Relaxed point defects in BaCa7Cu8N8 (I-4m2)

Each is one defect in a periodic cell, named by the atoms that it adds and removes. Nearby atoms may have rearranged, and its site needn't be the most stable one. Unless it was free, the lattice is the bulk crystal's, which may come from another functional.

One interstitial N atom (Ba4Ca28Cu32N33, charge -1), loosely relaxed in r2SCAN:
97
Lattice="-7.371 -7.371 0 7.371 -7.371 0 0 0 13.8874" pbc="T T T"
Ca 3.682 -11.033 0.007
Ba -0.033 -7.368 0.023
Ca -3.705 -7.36 0.06
Ba 7.283 -7.371 0.107
N 4.987 -7.156 1.429
Cu 5.214 -5.338 1.495
N -1.881 -3.768 1.636
N 1.838 -11.081 1.7
N 1.844 -3.712 1.705
N -1.762 -10.969 1.767
Cu -5.481 -9.241 1.833
Cu -1.916 -9.18 1.823
Cu 1.872 -9.244 1.844
Cu -5.445 -5.544 1.832
N -5.367 -7.388 1.888
N -1.927 -7.368 1.894
N 1.815 -7.407 1.929
Cu -1.89 -5.554 1.863
Cu 1.918 -5.555 1.853
Cu -1.627 -2.055 2.146
N 5.879 -7.605 2.399
Ca -3.657 -11.066 3.435
Ca 3.735 -7.414 3.419
Ca -3.68 -3.72 3.448
Ca 0.008 -11.093 3.477
Ca -3.651 -7.396 3.512
Ca -0.004 -7.402 3.535
Ca 0.084 -3.754 3.542
Ca -7.119 -7.451 3.686
N -3.657 -9.159 5.139
Cu 1.853 -9.204 5.119
N 3.705 -9.154 5.106
N -3.643 -5.631 5.132
Cu 1.885 -5.624 5.113
N 3.735 -5.642 5.053
Cu 5.586 -5.615 5.133
Cu -1.794 -1.859 5.104
N 0.017 -9.253 5.239
Cu -1.817 -9.2 5.166
Cu -5.488 -5.568 5.196
Cu -1.795 -5.595 5.155
Cu 1.877 -1.877 5.215
N 0.049 -12.903 5.288
N 0.047 -5.566 5.269
N 0.047 -1.929 5.39
Ca -3.671 -7.388 6.945
Ca 3.709 -7.402 6.879
Ca 0.009 -11.068 6.994
Ca 0.018 -7.398 6.952
Ba 3.706 -3.754 6.962
Ba -3.665 -3.684 6.971
Ca -0.001 -3.73 7.036
Ca 0.009 -0.028 7.003
N 1.868 -7.378 8.62
N 5.523 -7.381 8.647
N -5.508 -7.375 8.675
N -1.844 -7.378 8.654
Cu -1.785 -12.917 8.783
Cu 1.806 -12.91 8.788
N -1.744 -11.065 8.805
N 1.754 -11.06 8.836
Cu -1.804 -9.215 8.777
Cu 1.805 -9.212 8.786
Cu -1.798 -5.544 8.807
Cu 1.789 -5.545 8.799
N 1.751 -3.692 8.836
Cu -1.795 -1.843 8.816
Cu 1.809 -1.842 8.794
N -1.763 -3.694 8.867
Ca -0.003 -14.732 10.428
Ca -0.01 -11.069 10.431
Ca -3.683 -11.029 10.431
Ca -3.688 -7.36 10.428
Ca -0.006 -7.375 10.383
Ca 3.69 -7.357 10.371
Ca -0.006 -3.662 10.448
Ca 3.673 -11.064 10.469
N -0.022 -12.827 12.042
N -0.012 -9.29 12.028
Cu 1.832 -9.256 12.023
Cu -1.857 -9.243 12.05
Cu 1.804 -5.454 11.993
N 3.638 -5.473 12.048
N -0.035 -5.445 12.026
Cu -1.863 -1.865 12.047
Cu 1.824 -12.876 12.087
Cu -1.881 -12.835 12.085
N 3.668 -9.202 12.126
Cu -1.876 -5.486 12.051
N -0.012 -1.901 12.069
Cu 1.836 -1.852 12.065
N -3.695 -9.178 12.153
N -3.708 -5.523 12.187
Ca 3.465 -7.302 13.765
Ca 3.625 -3.634 13.844
Ca 0.002 -11.054 13.867
Ca -0.004 -3.697 13.884

One interstitial N atom (Ba4Ca28Cu32N33, charge -3), loosely relaxed in r2SCAN:
97
Lattice="-7.371 -7.371 0 7.371 -7.371 0 0 0 13.8874" pbc="T T T"
Ca -3.632 -7.379 0.036
Ba 0.02 -7.422 0.014
Ca 3.634 -7.378 0.033
Ba 0.008 -0.034 0.087
Ca -0.003 -11.208 0.174
N -2.113 -10.983 1.641
N 2.109 -10.982 1.634
N -1.77 -3.703 1.689
N 1.755 -3.701 1.686
Cu 5.425 -9.252 1.824
Cu -5.435 -9.25 1.826
Cu -1.93 -9.196 1.841
Cu 1.922 -9.198 1.85
N -5.25 -7.431 1.765
N 5.251 -7.435 1.763
Cu -5.432 -5.514 1.798
Cu -1.869 -5.523 1.837
Cu 1.862 -5.523 1.834
Cu 5.421 -5.518 1.796
N 0.001 -12.794 1.946
N -1.864 -7.354 1.912
N 1.856 -7.354 1.925
Ca -0.002 -14.587 3.373
Ca -0.003 -11.124 3.439
Ca -3.655 -3.701 3.405
Ca -0.001 -3.664 3.435
Ca 3.648 -3.699 3.403
Ca -3.664 -7.359 3.461
Ca -0.002 -7.388 3.51
Ca 3.665 -7.365 3.459
Cu -1.832 -9.188 5.109
Cu 1.833 -9.19 5.106
Cu -5.545 -9.146 5.082
N -3.687 -9.129 5.096
N 3.689 -9.129 5.098
Cu 5.548 -9.145 5.086
N -3.687 -5.62 5.119
Cu -1.835 -5.561 5.12
Cu 1.836 -5.561 5.118
N 3.688 -5.617 5.108
Cu -5.541 -5.578 5.171
Cu 5.543 -5.582 5.171
N 0 -5.516 5.231
N 0.001 -9.205 5.305
N 0.001 -1.864 5.269
N 0 -12.885 5.396
Ba -3.659 -11.062 6.939
Ca -3.688 -7.379 6.902
Ca -0.001 -7.372 6.936
Ca 3.687 -7.375 6.9
Ba -3.67 -3.685 6.941
Ca 0 -0.02 6.941
Ca -0.002 -11.052 7.007
Ca -0.001 -3.685 6.959
N -1.857 -7.387 8.618
N 1.848 -7.387 8.62
N 5.503 -7.388 8.645
N -5.515 -7.388 8.651
Cu -1.808 -12.922 8.778
Cu 1.808 -12.921 8.776
N -1.756 -11.072 8.842
N 1.76 -11.071 8.836
Cu -1.81 -9.223 8.778
Cu 1.807 -9.222 8.778
Cu -1.803 -5.552 8.765
Cu 1.799 -5.552 8.76
N -1.75 -3.703 8.803
N 1.758 -3.703 8.796
Cu -1.811 -1.852 8.776
Cu 1.81 -1.852 8.775
Ca 0.001 -11.097 10.45
Ca -3.683 -7.387 10.405
Ca -0.007 -7.392 10.363
Ca 3.681 -7.385 10.403
Ca -3.685 -3.706 10.444
Ca 0.002 -3.719 10.401
Ca 3.684 -3.708 10.443
Ca -0.006 -0.02 10.381
N -0.004 -1.947 11.95
N -0.001 -12.891 12.013
Cu -1.849 -9.285 12.03
N -0.004 -9.284 11.956
Cu 1.841 -9.287 12.03
Cu -1.844 -5.517 12.035
N -0.001 -5.476 12.021
Cu 1.843 -5.517 12.039
Cu -1.849 -1.889 12.022
Cu 1.842 -1.888 12.023
Cu -1.848 -12.892 12.054
Cu 1.848 -12.892 12.054
N -3.691 -9.222 12.117
N 3.682 -9.219 12.117
N -3.68 -5.555 12.118
N 3.678 -5.555 12.11
Ca -3.615 -3.7 13.866
Ca -0.002 -3.707 13.853
Ca 3.617 -3.701 13.866

One interstitial N atom (Ba4Ca28Cu32N33, charge -2, atomic moments summing to 0.7 μB), loosely relaxed in r2SCAN:
97
Lattice="-7.371 -7.371 0 7.371 -7.371 0 0 0 13.8874" pbc="T T T"
Ca -3.649 -7.383 0.034
Ba 0.012 -7.429 0.019
Ca 3.635 -7.384 0.034
Ca -0.002 -11.198 0.139
Ba 0.004 -0.034 0.076
N -2.121 -10.99 1.67
N 2.116 -10.99 1.666
N -1.769 -3.7 1.69
N 1.765 -3.701 1.686
Cu -5.439 -9.248 1.829
Cu -1.926 -9.201 1.849
Cu 5.434 -9.247 1.828
N -5.26 -7.426 1.785
N 5.255 -7.425 1.783
Cu -5.436 -5.515 1.791
Cu -1.862 -5.524 1.834
Cu 1.859 -5.524 1.832
Cu 5.432 -5.515 1.789
N -0.001 -12.783 1.875
Cu 1.918 -9.202 1.851
N -1.87 -7.356 1.909
N 1.867 -7.356 1.911
Ca -0.002 -14.59 3.371
Ca -0.002 -11.122 3.43
Ca -3.644 -3.698 3.417
Ca 0.002 -3.662 3.444
Ca 3.639 -3.698 3.418
Ca -3.661 -7.364 3.467
Ca -0.002 -7.384 3.509
Ca 3.659 -7.364 3.467
Cu -1.833 -9.188 5.108
Cu 1.835 -9.188 5.106
Cu -5.544 -9.135 5.081
N -3.687 -9.13 5.101
N 3.69 -9.13 5.101
Cu 5.547 -9.135 5.082
N -3.684 -5.618 5.119
Cu -1.834 -5.565 5.123
Cu 1.835 -5.566 5.121
N 3.686 -5.618 5.118
Cu -5.537 -5.583 5.162
Cu 5.538 -5.584 5.166
N 0.001 -5.516 5.228
N 0.002 -9.207 5.289
N 0.002 -1.853 5.256
N 0.001 -12.887 5.352
Ba -3.682 -11.047 6.943
Ba 3.684 -11.043 6.943
Ca -3.688 -7.382 6.904
Ca -0.001 -7.374 6.939
Ca 3.684 -7.382 6.904
Ca 0 -0.014 6.936
Ca -0.004 -11.054 6.993
Ca -0.004 -3.682 6.961
N -5.509 -7.387 8.646
N -1.854 -7.387 8.624
N 1.854 -7.387 8.625
N 5.508 -7.387 8.644
Cu -1.806 -12.921 8.773
Cu 1.804 -12.922 8.776
N -1.758 -11.072 8.826
N 1.756 -11.072 8.829
Cu -1.807 -9.222 8.776
Cu 1.805 -9.222 8.779
Cu -1.8 -5.552 8.765
Cu 1.798 -5.552 8.766
N -1.753 -3.703 8.8
N 1.753 -3.703 8.803
Cu -1.809 -1.851 8.776
Cu 1.807 -1.851 8.778
Ca -0.002 -11.095 10.439
Ca -3.681 -7.387 10.408
Ca 0 -7.395 10.37
Ca 3.684 -7.387 10.408
Ca -3.687 -3.707 10.446
Ca -0.001 -3.724 10.403
Ca 3.685 -3.708 10.445
Ca -0.001 -0.021 10.377
N 0 -12.89 11.994
Cu -1.847 -9.298 12.031
N -0.001 -9.296 11.967
Cu 1.844 -9.298 12.031
Cu -1.844 -5.516 12.048
N 0 -5.479 12.029
Cu 1.845 -5.516 12.048
Cu -1.847 -1.894 12.02
N -0.002 -1.949 11.953
Cu 1.844 -1.894 12.02
Cu -1.847 -12.888 12.054
Cu 1.848 -12.887 12.053
N -3.688 -9.223 12.125
N 3.685 -9.222 12.125
N -3.68 -5.556 12.127
N 3.681 -5.557 12.126
Ca -3.621 -3.698 13.87
Ca -0.004 -3.704 13.854
Ca 3.618 -3.697 13.87

One interstitial Ba atom (Ba5Ca28Cu32N32, charge +2), loosely relaxed in r2SCAN:
97
Lattice="-7.371 -7.371 0 7.371 -7.371 0 0 0 13.8874" pbc="T T T"
Ca -3.69 -7.429 0.036
N 1.824 -11.049 1.592
N -1.832 -3.676 1.6
Cu 1.739 -12.917 1.69
N -1.85 -11.117 1.713
Cu 1.297 -9.266 1.69
Cu -1.745 -5.546 1.696
N 1.845 -3.744 1.711
Cu -1.271 -1.901 1.693
Cu -1.78 -9.256 1.823
Cu 1.836 -5.585 1.778
Cu 5.538 -5.587 1.784
Cu 1.771 -1.883 1.82
N 2.013 -7.476 1.862
N 5.37 -7.479 1.87
N -5.442 -7.382 1.88
N -1.931 -7.383 1.885
Ca 3.701 -9.152 2.287
Ca -0.043 -11.136 3.517
Ca -3.687 -11.039 3.454
Ca -3.687 -7.505 3.52
Ca -7.359 -7.365 3.547
Ca -0.013 -7.366 3.545
Ca 0.042 -3.768 3.521
Ca 3.684 -6.919 3.565
Ba -3.69 -4.209 3.613
N 3.686 -8.993 4.758
Cu 1.851 -9.111 5.035
Cu 5.521 -9.113 5.037
N -3.686 -9.265 5.051
Cu -1.826 -9.205 5.114
Cu 1.826 -1.833 5.114
N 0.021 -9.266 5.209
N -0.021 -1.896 5.212
N 0.011 -12.931 5.283
N -0.011 -5.562 5.283
Cu 1.823 -5.555 5.295
Cu 5.547 -5.554 5.295
N 3.685 -5.481 5.266
N -3.687 -5.961 5.427
Cu -5.553 -5.835 5.44
Cu -1.82 -5.833 5.436
Ba 3.689 -11.019 6.904
Ca 3.684 -7.365 6.937
Ca 0.015 -11.079 7.009
Ba -3.682 -11.008 7.043
Ca 0.028 -7.464 6.996
Ca -0.023 -3.709 7.011
Ca -0.031 -0.095 6.997
Ca -3.686 -7.579 7.064
N 1.879 -7.412 8.644
N 5.493 -7.411 8.642
N -5.55 -7.429 8.708
N -1.821 -7.427 8.708
Cu -5.574 -5.585 8.746
Cu -1.799 -5.584 8.747
Cu -1.779 -12.944 8.774
N -1.708 -11.102 8.837
N 1.821 -11.095 8.773
Cu -1.745 -9.257 8.836
Cu 1.818 -9.241 8.775
Cu 1.776 -5.574 8.777
N -1.824 -3.724 8.773
N 1.703 -3.733 8.841
Cu -1.82 -1.87 8.775
Cu 1.744 -1.887 8.841
Ca 0.056 -11.078 10.388
Ca -3.683 -7.412 10.432
Ca 0.018 -7.4 10.361
Ca 3.688 -7.398 10.378
Ca -3.686 -3.722 10.413
Ca -0.06 -3.709 10.391
Ca 3.685 -3.699 10.442
Ca -0.02 -0.03 10.361
Cu -1.848 -12.863 11.976
Cu 1.849 -12.888 12.014
N 0 -12.843 11.969
Cu -1.848 -9.304 12.032
N 0.003 -9.317 12.015
Cu 1.855 -9.28 12.049
Cu -1.85 -5.517 12.017
N 0 -5.476 11.972
Cu 1.848 -5.493 11.979
N -0.001 -1.948 12.017
Cu 1.85 -1.933 12.034
N -3.685 -5.601 12.141
N 3.686 -5.517 12.117
Cu -1.853 -1.911 12.052
N -3.684 -9.241 12.193
N 3.687 -9.22 12.219
Ca -3.688 -3.804 13.746
Ca -0.062 -11.106 13.77
Ba -7.364 -7.364 13.814
Ba -0.006 -7.366 13.819
Ca 3.683 -7.266 13.762
Ca 0.056 -3.741 13.77
Ca 3.683 -3.695 13.881

One interstitial Ca atom (Ba4Ca29Cu32N32, charge +2), loosely relaxed in r2SCAN:
97
Lattice="-7.371 -7.371 0 7.371 -7.371 0 0 0 13.8874" pbc="T T T"
Ca 3.681 -7.264 -0.001
Ca -3.702 -5.538 0.98
N 1.954 -11.107 1.654
N -1.821 -11.025 1.705
N -1.949 -3.731 1.654
N 1.823 -3.657 1.701
Cu -1.831 -12.882 1.837
Cu -5.5 -9.19 1.844
Cu -1.871 -9.188 1.845
Cu 1.862 -9.234 1.837
N -5.327 -7.3 1.767
N -2.046 -7.297 1.765
Cu 1.834 -5.515 1.833
Cu -1.86 -1.859 1.838
N 1.923 -7.382 1.867
N 5.447 -7.378 1.868
Cu 1.467 -12.883 2.148
Cu -1.47 -5.509 2.121
Ca 3.685 -3.687 3.433
Ca -0.054 -10.991 3.544
Ca 3.688 -10.967 3.503
Ca -3.685 -7.436 3.511
Ca 3.685 -7.36 3.47
Ca 0.056 -3.627 3.541
Ca 0.054 -7.406 3.56
Ca 7.311 -7.412 3.563
Cu -5.541 -5.56 4.985
N -3.684 -5.6 5.02
Cu -1.829 -5.558 4.994
Cu -5.531 -9.171 5.127
N -3.684 -9.156 5.113
Cu -1.838 -9.169 5.129
Cu 1.84 -9.166 5.137
Cu 5.533 -9.168 5.14
N 3.687 -9.101 5.115
Cu 1.839 -5.556 5.093
N 3.687 -5.595 5.067
Cu 5.534 -5.555 5.094
N 0 -12.883 5.227
N 0.003 -5.512 5.229
N 0.001 -9.206 5.265
N 0.002 -1.84 5.265
Ca -3.688 -7.363 6.917
Ca 3.684 -7.36 6.909
Ba -3.687 -3.709 6.948
Ca 0.014 -11.053 7.002
Ca -7.352 -7.358 6.956
Ca -0.02 -7.356 6.956
Ca -0.024 -3.684 7.002
Ba 3.69 -3.7 6.96
N -1.879 -7.371 8.65
N 1.835 -7.371 8.612
N 5.537 -7.371 8.611
N -5.493 -7.371 8.65
Cu -1.762 -12.911 8.753
Cu 1.825 -12.908 8.792
N -1.72 -11.063 8.792
N 1.788 -11.06 8.835
Cu -1.802 -9.213 8.785
Cu 1.809 -9.205 8.785
Cu -1.828 -5.537 8.788
Cu 1.76 -5.54 8.759
N -1.793 -3.689 8.83
N 1.718 -3.691 8.796
Cu -1.812 -1.834 8.782
Cu 1.8 -1.842 8.79
Ca 3.688 -7.319 10.34
Ca 0.022 -11.092 10.405
Ca -7.354 -7.361 10.353
Ca -3.684 -7.394 10.386
Ca -0.019 -7.362 10.353
Ca 3.685 -3.764 10.381
Ca -3.687 -3.687 10.442
Ca -0.026 -3.721 10.406
Cu -1.834 -9.348 11.944
Cu 1.839 -9.207 11.926
Cu 5.534 -9.206 11.926
Cu 1.836 -1.976 11.944
Cu -1.832 -12.87 12.045
N -3.684 -9.384 12.034
N 0.004 -9.306 11.991
N 3.687 -9.057 12.038
Cu 1.835 -5.501 12.045
N -0.002 -1.933 11.991
Cu 1.877 -12.852 12.128
N 0.023 -12.831 12.06
Cu -1.874 -5.483 12.13
N -0.02 -5.46 12.06
N 3.688 -5.541 12.147
N -3.684 -5.549 12.484
Ca 0.017 -11.06 13.841
Ca 3.689 -10.531 13.785
Ca -3.687 -7.911 13.785
Ca -0.017 -3.688 13.839
Ba 0.001 -7.404 13.874
Ca 3.685 -3.795 13.851
Ba 0.018 -0.031 13.876

One interstitial Ca atom (Ba4Ca29Cu32N32, charge +1, atomic moments summing to 0.4 μB), relaxed in r2SCAN:
97
Lattice="-7.371 -7.371 0 7.371 -7.371 0 0 0 13.8874" pbc="T T T"
Ca 3.682 -7.265 0.03
Ca -3.697 -5.536 1.019
N 1.965 -11.088 1.65
N -1.832 -11.02 1.705
N -1.966 -3.715 1.656
N 1.827 -3.648 1.7
Cu -1.739 -12.877 1.84
Cu -5.482 -9.181 1.838
Cu -1.88 -9.182 1.841
Cu 1.867 -9.221 1.834
Cu 5.505 -9.221 1.835
N -5.316 -7.291 1.762
N -2.043 -7.292 1.763
Cu 1.739 -5.505 1.845
N 1.92 -7.366 1.87
N 5.452 -7.367 1.866
Cu 1.403 -12.868 2.104
Cu -1.404 -5.495 2.073
Ca 3.682 -3.69 3.41
Ca -0.054 -10.99 3.537
Ca 3.684 -10.95 3.486
Ca -3.683 -7.441 3.499
Ca 3.685 -7.352 3.459
Ca 0.051 -3.622 3.534
Ca 0.042 -7.397 3.552
Ca 7.323 -7.402 3.553
Cu -5.543 -5.558 5.001
N -3.686 -5.598 5.011
Cu -1.831 -5.556 5.01
Cu -5.534 -9.17 5.132
N -3.686 -9.155 5.116
Cu -1.839 -9.171 5.134
Cu 1.837 -9.157 5.144
Cu 5.533 -9.159 5.144
N 3.685 -9.092 5.117
Cu 1.836 -5.556 5.101
N 3.686 -5.595 5.067
Cu 5.535 -5.555 5.104
N -0.001 -12.881 5.254
N -0.001 -9.206 5.281
N 0 -5.509 5.256
N 0.001 -1.837 5.281
Ca -3.689 -7.363 6.908
Ca 3.682 -7.358 6.905
Ba -3.684 -3.708 6.94
Ca 0.011 -11.054 7.002
Ca -7.355 -7.359 6.957
Ca -0.021 -7.357 6.957
Ca -0.024 -3.685 7.002
Ba 3.692 -3.698 6.956
N -5.492 -7.376 8.649
N -1.882 -7.376 8.648
N 1.836 -7.376 8.615
N 5.534 -7.376 8.614
Cu -1.771 -12.916 8.752
N -1.722 -11.069 8.793
N 1.792 -11.066 8.833
Cu -1.805 -9.219 8.788
Cu 1.812 -9.21 8.787
Cu -5.541 -5.542 8.79
Cu -1.834 -5.542 8.786
Cu 1.77 -5.546 8.761
N -1.793 -3.695 8.827
N 1.721 -3.697 8.797
Cu -1.815 -1.839 8.786
Cu 1.802 -1.847 8.79
Ca 3.688 -7.319 10.349
Ca 0.024 -11.107 10.406
Ca -7.354 -7.364 10.356
Ca -3.684 -7.397 10.388
Ca -0.02 -7.365 10.355
Ca 3.685 -3.771 10.389
Ca -3.685 -3.694 10.448
Ca -0.027 -3.734 10.406
Cu -1.834 -9.347 11.921
Cu 1.841 -9.208 11.905
Cu 5.533 -9.207 11.906
Cu 1.837 -1.976 11.925
N -3.684 -9.374 12.019
N 0.004 -9.31 11.963
N 3.687 -9.068 12.024
N -0.003 -1.937 11.965
Cu -1.833 -12.879 12.052
Cu 1.877 -12.863 12.136
N 0.023 -12.838 12.063
Cu -1.873 -5.494 12.14
N -0.02 -5.466 12.061
Cu 1.836 -5.508 12.05
N 3.687 -5.543 12.155
N -3.684 -5.551 12.5
Ca 3.69 -10.532 13.789
Ca -3.678 -7.905 13.785
Ca 0.019 -11.061 13.858
Ba 0.001 -7.433 13.876
Ca 3.684 -3.785 13.872
Ca -0.016 -3.689 13.857
Ba 0.033 -0.06 13.878

One interstitial Cu atom (Ba4Ca28Cu33N32, charge +1), loosely relaxed in r2SCAN:
97
Lattice="-7.371 -7.371 0 7.371 -7.371 0 0 0 13.8874" pbc="T T T"
Ca -3.693 -7.38 0.035
Ca 3.678 -7.379 0.035
N 1.866 -11.064 1.628
N -1.887 -11.064 1.745
Cu -0.012 -11.061 1.712
N -1.861 -3.694 1.699
N 1.857 -3.693 1.691
Cu -5.496 -9.228 1.828
Cu 1.856 -9.221 1.847
Cu 5.49 -9.23 1.832
Cu -1.876 -5.529 1.831
Cu 1.871 -5.529 1.826
Cu -1.861 -9.217 1.885
N -5.46 -7.379 1.87
N -1.921 -7.375 1.871
N 1.911 -7.377 1.869
N 5.449 -7.383 1.872
Cu -5.517 -5.534 1.853
Cu 5.511 -5.539 1.889
Ca -3.689 -3.696 3.438
Ca -3.692 -7.38 3.47
Ca -0.003 -7.384 3.519
Ca 3.678 -7.385 3.47
Ca -0.002 -3.695 3.465
Ca 3.66 -3.697 3.457
Ca -0.003 -0.012 3.522
Ca -0.032 -11.068 4.095
Cu -5.538 -9.178 5.11
Cu 5.529 -9.185 5.107
N -3.686 -9.139 5.089
N 3.676 -9.148 5.083
N -3.696 -5.619 5.083
Cu -1.843 -5.586 5.101
Cu 1.83 -5.594 5.107
N 3.684 -5.629 5.091
Cu -1.848 -9.099 5.193
Cu 1.837 -9.112 5.184
Cu -5.534 -5.654 5.184
Cu 5.523 -5.663 5.195
N -0.006 -5.518 5.205
N -0.004 -1.877 5.205
N -0.005 -12.963 5.438
N -0.004 -9.173 5.437
Ca -3.692 -7.38 6.925
Ca 3.68 -7.387 6.926
Ba -3.674 -3.691 6.944
Ba 3.665 -3.691 6.944
Ca -0.004 -7.32 6.982
Ca -0.007 -3.696 6.981
Ca -0.003 -0.074 6.982
Ca 0.002 -11.066 7.136
N -5.504 -7.386 8.641
N -1.87 -7.369 8.638
N 1.867 -7.369 8.641
N 5.502 -7.386 8.638
N -1.796 -11.063 8.777
N 1.79 -11.063 8.803
Cu -1.84 -9.204 8.776
Cu 1.837 -9.203 8.787
Cu -5.535 -5.552 8.79
Cu 5.532 -5.552 8.778
Cu -1.824 -5.534 8.778
Cu 1.821 -5.534 8.781
N -1.747 -3.691 8.818
N 1.743 -3.691 8.825
Cu -1.826 -1.849 8.778
Cu 1.822 -1.849 8.78
Ca -0.01 -11.065 10.263
Ca -0.001 -7.322 10.326
Ca -0.001 -0.066 10.328
Ca -3.68 -7.384 10.396
Ca 3.69 -7.371 10.396
Ca -3.668 -3.692 10.442
Ca -0.001 -3.691 10.434
Ca 3.669 -3.692 10.446
N 0.006 -12.896 11.801
N 0.006 -9.235 11.798
Cu -1.855 -9.23 11.945
Cu 1.868 -9.213 11.924
Cu -5.502 -5.544 11.925
Cu 5.517 -5.526 11.946
Cu -1.845 -5.512 12.053
N 0.003 -5.455 12.065
Cu 1.851 -5.509 12.058
Cu -1.846 -1.869 12.054
N 0.003 -1.93 12.066
Cu 1.851 -1.872 12.059
N -3.676 -9.214 12.173
N 3.685 -9.209 12.166
N -3.685 -5.547 12.167
N 3.695 -5.542 12.174
Ca 0.072 -11.065 13.213
Ba -0.001 -14.692 13.877
Ba 0.001 -7.435 13.877
Ca -3.667 -3.694 13.858
Ca 0.001 -3.693 13.866
Ca 3.691 -3.693 13.875

N in place of one Ba atom (Ba3Ca28Cu32N33, charge +1), loosely relaxed in r2SCAN:
96
Lattice="-7.371 -7.371 0 7.371 -7.371 0 0 0 13.8874" pbc="T T T"
Ba 0.028 -7.366 0.019
N 6.45 -7.824 0.936
N 1.788 -11.07 1.701
N -1.89 -11.007 1.748
N 5.641 -7.266 1.728
Cu -5.537 -5.549 1.73
N 1.77 -3.695 1.697
Cu -1.771 -1.965 1.712
Cu 1.828 -1.831 1.732
Cu -1.916 -9.182 1.807
Cu 1.961 -9.229 1.783
N 2.085 -7.385 1.82
Cu -1.933 -5.546 1.826
Cu 1.973 -5.53 1.796
Cu 5.405 -5.424 1.809
N -1.912 -3.73 1.75
N -5.487 -7.376 1.875
N -1.914 -7.359 1.871
Ca 3.645 -11.077 3.439
Ca 3.635 -3.634 3.44
Ca 0 -11.028 3.472
Ca -7.251 -7.368 3.472
Ca -3.703 -7.368 3.475
Ca 0.034 -7.372 3.498
Ca 3.749 -7.364 3.472
Ca 0.015 -3.721 3.481
N 3.705 -9.126 5.05
Cu 5.558 -9.139 5.049
Cu 5.551 -5.588 5.042
Cu -5.527 -9.166 5.131
Cu -1.828 -9.153 5.119
N -3.679 -9.125 5.099
Cu 1.853 -9.137 5.081
Cu -5.53 -5.561 5.12
N -3.684 -5.603 5.09
Cu -1.834 -5.568 5.11
Cu 1.848 -5.59 5.079
N 3.698 -5.607 5.062
N 0.008 -12.879 5.195
N 0.015 -9.207 5.196
N 0.009 -5.532 5.198
N 0.011 -1.857 5.192
Ca -3.696 -7.36 6.927
Ca -0.002 -7.369 6.94
Ca 3.69 -7.36 6.915
Ca 0.005 -11.044 6.98
Ba 3.675 -11.04 6.952
Ca 7.362 -7.364 6.973
Ca 0.004 -3.69 6.979
Ba 3.681 -3.709 6.956
N 1.853 -7.366 8.645
N -5.533 -7.365 8.671
N -1.859 -7.367 8.651
N 5.51 -7.366 8.679
Cu -1.78 -12.905 8.786
Cu 1.776 -12.903 8.776
N -1.74 -11.054 8.806
N 1.751 -11.051 8.822
Cu -1.801 -9.205 8.779
Cu 1.796 -9.202 8.782
Cu -1.806 -5.53 8.774
Cu 1.797 -5.529 8.78
N -1.747 -3.679 8.797
N 1.749 -3.679 8.817
Cu -1.783 -1.825 8.778
Cu 1.773 -1.825 8.771
Ca -3.702 -7.368 10.425
Ca -0.005 -7.37 10.391
Ca 3.685 -7.37 10.4
Ca -0.006 -3.688 10.438
Ca 0.001 -11.061 10.452
Ca 3.683 -11.058 10.479
Ca -3.689 -11.05 10.478
Ca 7.362 -7.368 10.599
N -0.009 -1.952 12.038
N -0.015 -12.804 12.068
N -0.01 -9.276 12.057
Cu -1.861 -9.239 12.084
Cu 1.841 -9.244 12.072
Cu -1.866 -5.504 12.085
N -0.016 -5.467 12.051
Cu 1.837 -5.499 12.062
Cu -1.835 -12.903 12.157
Cu 1.806 -12.903 12.171
N -3.706 -9.198 12.158
N 3.684 -9.203 12.177
N -3.707 -5.543 12.159
N 3.677 -5.536 12.157
Cu -1.826 -1.836 12.173
Cu 1.808 -1.842 12.168
Ca -0.018 -11.138 13.844
Ca 3.751 -7.359 13.78
Ca 0.007 -3.615 13.82
Ca 3.637 -11.086 13.857
Ca -3.83 -7.376 13.884
Ca 3.648 -3.671 13.862
